Relaxed structures: AgNbO3/NaNbO3 on NaNbO3(001)

Each layer is strained to the substrate's lattice, and an alloy is one ordered cell. In a superlattice, the layers' middles were held while the interfaces relaxed.

Bulk AgNbO3, strained in its (001) plane, started from a⁻a⁻c⁻ tilts (AgNbO3), relaxed in r2SCAN:
{"group": "C2/c", "cell": {"a": 9.552, "b": 5.492, "c": 5.492, "beta": 123.91}, "sites": [["Ag", "4e", 0, 0.2462, 0.75], ["Nb", "4d", 0.25, 0.25, 0.5], ["O", "4e", 0, 0.2008, 0.25], ["O", "8f", 0.2254, 0.4563, 0.7695]]}
